Relaxed crystal structures

CoH (P63/mmc), relaxed in PBE:
{"group": "P6_3/mmc", "cell": {"a": 2.621, "c": 4.278}, "sites": [["Co", "2c", "1/3", "2/3", 0.25], ["H", "2a", 0, 0, 0]]}

FeB (Cmcm), relaxed in PBE:
{"group": "Cmcm", "cell": {"a": 2.879, "b": 7.477, "c": 2.966}, "sites": [["Fe", "4c", 0, 0.1413, 0.25], ["B", "4c", 0, 0.4292, 0.25]]}

NiPd (I41/amd), relaxed in PBE:
{"group": "I4_1/amd", "origin": 2, "cell": {"a": 3.73, "c": 7.637}, "sites": [["Ni", "4a", 0, 0.75, 0.125], ["Pd", "4b", 0, 0.25, 0.375]]}

Ni (P63/mmc), relaxed in PBE:
{"group": "P6_3/mmc", "cell": {"a": 2.484, "c": 4.086}, "sites": [["Ni", "2c", "1/3", "2/3", 0.25]]}

Ni (Fm-3m), relaxed in PBE:
{"group": "Fm-3m", "cell": {"a": 3.518}, "sites": [["Ni", "4a", 0, 0, 0]]}
